Relaxed surfaces of MoO3 (P-62m)

Miller indices refer to the conventional cell with roughly a = 7.5 Å, c = 3.7 Å. A slab's termination, or an adsorbate's site, needn't be the most stable one. Unless it was free, the lattice is the bulk crystal's, which may come from another functional.

A (10-10) slab (6 Mo and 18 O atoms), relaxed in r2SCAN with the first 9 atoms held:
24
Lattice="3.6794 0 0 0 7.6031 0 0 0 27.68" pbc="T T F"
Mo 0 5.849 11.688
O 1.84 1.832 11.822
O 1.84 5.633 12.062
Mo 0 2.048 12.196
O 0 3.762 12.446
O 0 1.407 13.806
O 0 6.236 13.874
O 1.84 0.139 15.234
Mo 0 7.31 15.234
O 0 2.557 7.293
O 1.84 4.062 8.594
Mo 0 3.479 8.691
O 0 2.333 9.987
O 0 5.25 10.063
O 0 7.564 11.462
O 0 1.552 16.64
O 0 6.275 16.605
Mo 0 1.956 18.299
O 0 3.705 18.347
O 1.84 5.626 18.534
O 1.84 1.825 18.804
Mo 0 5.846 18.964
O 0 0.032 19.058
O 0 5.415 20.576

A (0001) slab (18 Mo and 54 O atoms), relaxed in r2SCAN:
72
Lattice="7.6031 0 0 0 13.169 0 0 0 25.6181" pbc="T T F"
O 5.707 3.326 6.93
O 5.707 9.843 6.93
O 3.724 0 7.078
Mo 5.552 3.551 8.573
Mo 5.552 9.618 8.573
Mo 4.145 0 8.696
O 0.106 2.937 8.827
O 3.763 3.818 8.764
O 1.299 5.237 8.812
O 6.273 5.227 8.782
O 1.299 7.932 8.812
O 6.273 7.942 8.782
O 3.763 9.351 8.764
O 0.106 10.232 8.827
O 5.19 1.45 8.873
O 2.455 1.566 8.949
O 2.455 11.603 8.949
O 5.19 11.719 8.873
Mo 1.812 3.166 9.232
Mo 0.184 6.584 9.197
Mo 1.812 10.003 9.232
O 3.701 0 10.813
O 5.721 3.347 10.814
O 5.721 9.822 10.814
O 1.853 3.374 10.947
O 0.078 6.584 10.911
O 1.853 9.795 10.947
Mo 4.06 0 12.515
Mo 5.556 3.547 12.528
Mo 5.556 9.622 12.528
O 5.136 1.385 12.675
O 5.136 11.784 12.675
O 2.426 1.422 12.842
O 3.818 3.757 12.755
O 6.228 5.163 12.776
O 6.228 8.006 12.776
O 3.818 9.412 12.755
O 2.426 11.747 12.842
O 0.016 2.827 12.863
O 1.334 5.2 12.943
O 1.334 7.969 12.943
O 0.016 10.342 12.863
Mo 1.755 3.037 13.09
Mo 0.258 6.584 13.104
Mo 1.755 10.132 13.09
O 3.88 0 14.707
O 5.655 3.21 14.671
O 5.655 9.959 14.671
O 1.92 3.237 14.804
O 7.503 6.584 14.805
O 1.92 9.932 14.804
Mo 3.985 0 16.421
Mo 5.614 3.418 16.387
Mo 5.614 9.751 16.387
O 6.257 5.018 16.669
O 1.389 5.135 16.745
O 1.389 8.034 16.745
O 6.257 8.15 16.669
O 5.101 1.347 16.806
O 2.472 1.358 16.836
O 3.908 3.647 16.791
O 3.908 9.521 16.791
O 2.472 11.811 16.836
O 5.101 11.822 16.806
O 7.564 2.766 16.854
Mo 0.344 6.584 16.923
O 7.564 10.403 16.854
Mo 1.751 3.033 17.045
Mo 1.751 10.136 17.045
O 7.526 6.584 18.541
O 1.905 3.259 18.688
O 1.905 9.91 18.688

A (10-10) slab (6 Mo and 18 O atoms), relaxed in r2SCAN with the first 10 atoms held:
24
Lattice="3.6794 0 0 0 7.6031 0 0 0 26.3895" pbc="T T F"
Mo 0 3.508 11.087
O 1.84 3.94 11.087
O 0 2.434 12.446
O 0 5.209 12.515
O 0 7.563 13.874
Mo 0 5.849 14.125
O 1.84 1.832 14.259
O 1.84 5.633 14.499
Mo 0 2.048 14.633
O 0 3.762 14.883
O 0 3.83 7.157
O 1.84 5.795 7.279
O 1.84 2.003 7.536
O 0 0.066 7.702
Mo 0 1.856 7.814
Mo 0 5.543 7.757
O 0 5.253 9.425
O 0 2.372 9.561
O 0 6.084 16.102
O 0 1.429 16.209
O 1.84 7.206 17.386
Mo 0 6.995 17.916
O 0 0.777 18.953
O 0 5.695 18.993

A (10-10) slab (6 Mo and 18 O atoms), relaxed in r2SCAN with the first 10 atoms held:
24
Lattice="3.6794 0 0 0 7.6031 0 0 0 26.3895" pbc="T T F"
Mo 0 3.508 11.087
O 1.84 3.94 11.087
O 0 2.434 12.446
O 0 5.209 12.515
O 0 7.563 13.874
Mo 0 5.849 14.125
O 1.84 1.832 14.259
O 1.84 5.633 14.499
Mo 0 2.048 14.633
O 0 3.762 14.883
O 1.84 5.385 7.022
O 0 3.29 7.108
Mo 0 5.451 7.585
O 0 7.318 7.565
O 1.84 1.529 7.908
Mo 0 1.705 7.927
O 0 5.084 9.24
O 0 2.263 9.681
O 0 6.088 16.1
O 0 1.432 16.208
O 1.84 7.169 17.4
Mo 0 6.963 17.929
O 0 0.754 18.952
O 0 5.667 19.011

A (21-30) slab (15 Mo and 45 O atoms), relaxed in r2SCAN with the first 33 atoms held:
60
Lattice="3.6794 0 0 0 20.1159 0 0 0 30.3551" pbc="T T F"
Mo 0 0.774 11.799
O 0 9.039 12.348
O 0 17.114 12.267
O 0 2.312 12.596
Mo 0 4.532 12.563
O 1.84 4.206 12.846
O 0 6.234 12.888
O 0 19.758 13.11
O 0 11.638 13.321
O 1.84 7.877 13.863
Mo 0 17.683 13.903
O 1.84 18.092 14.045
Mo 0 7.958 14.288
O 0 4.182 14.756
O 0 16.224 14.837
O 0 9.496 15.085
Mo 0 11.717 15.052
O 1.84 11.39 15.335
O 0 13.418 15.376
O 0 6.826 15.599
O 0 18.823 15.81
Mo 0 4.752 16.392
O 1.84 15.061 16.352
O 1.84 5.16 16.534
Mo 0 15.142 16.776
O 0 11.366 17.245
O 0 3.292 17.325
Mo 0 18.901 17.54
O 0 16.68 17.574
O 1.84 18.574 17.823
O 0 0.487 17.865
O 0 14.01 18.088
O 0 5.891 18.299
O 0 3.074 7.55
Mo 0 3.052 9.218
O 1.84 3.426 9.484
O 0 1.37 9.756
O 0 10.021 9.827
O 0 4.486 10.809
O 1.84 0.523 11.352
Mo 0 10.508 11.434
O 1.84 11.102 11.489
O 1.84 2.1 18.897
Mo 0 11.898 18.926
O 1.84 12.293 18.993
Mo 0 2.131 19.373
O 0 10.497 19.934
Mo 0 5.782 20.009
O 0 3.702 20.2
O 1.84 5.488 20.444
O 0 7.423 20.527
O 0 1.018 20.621
O 0 13.243 20.607
O 1.84 9.071 21.503
Mo 0 9.084 22.026
O 1.84 12.154 22.266
Mo 0 12.602 22.252
O 0 10.602 22.92
O 0 7.947 23.251
O 0 13.891 23.318

A (11-20) slab (9 Mo and 27 O atoms), relaxed in r2SCAN with the first 19 atoms held:
36
Lattice="3.6794 0 0 0 13.169 0 0 0 28.3393" pbc="T T F"
Mo 0 0 11.345
O 0 1.359 12.419
O 0 11.809 12.419
Mo 0 3.546 12.806
Mo 0 9.623 12.806
O 1.84 3.172 13.022
O 1.84 9.997 13.022
O 0 5.156 13.446
O 0 8.013 13.446
O 1.84 6.584 14.715
O 0 2.788 14.893
O 0 10.381 14.893
Mo 0 6.584 15.147
O 0 5.225 16.221
O 0 7.944 16.221
Mo 0 3.038 16.607
Mo 0 10.131 16.607
O 1.84 3.412 16.823
O 1.84 9.757 16.823
O 0 3.104 7.668
Mo 0 2.697 9.287
O 0 0.931 9.446
O 1.84 2.958 9.636
O 1.84 12.998 10.867
O 0 3.839 11.068
O 0 9.386 11.136
O 0 1.46 17.285
O 0 11.684 17.325
O 0 3.99 18.585
O 1.84 13.13 18.622
Mo 0 13.06 19.136
O 0 11.694 20.105
Mo 0 3.367 20.218
O 0 1.213 20.284
O 1.84 2.917 20.396
O 0 4.679 21.26
